Relaxed crystal structures

PrPt3In2 (Pnma), relaxed in r2SCAN:
{"group": "Pnma", "cell": {"a": 10.284, "b": 4.61, "c": 10.12}, "sites": [["Pr", "4c", 0.2298, 0.25, 0.0573], ["Pt", "4c", 0.1205, 0.25, 0.3625], ["Pt", "4c", 0.2419, 0.25, 0.7597], ["Pt", "4c", 0.4714, 0.25, 0.6016], ["In", "4c", 0.0167, 0.25, 0.6179], ["In", "4c", 0.3963, 0.25, 0.3405]]}

NbPt6Ga (P4/mmm), relaxed in r2SCAN:
{"group": "P4/mmm", "cell": {"a": 5.587, "c": 3.93}, "sites": [["Nb", "1a", 0, 0, 0], ["Ga", "1c", 0.5, 0.5, 0], ["Pt", "2f", 0, 0.5, 0], ["Pt", "4k", 0.2468, 0.2468, 0.5]]}

TiPt3Cu2 (Cmmm), relaxed in r2SCAN:
{"group": "Cmmm", "cell": {"a": 3.933, "b": 11.79, "c": 3.615}, "sites": [["Ti", "2a", 0, 0, 0], ["Pt", "2c", 0.5, 0, 0.5], ["Pt", "4j", 0, 0.1666, 0.5], ["Cu", "4i", 0, 0.3339, 0]]}
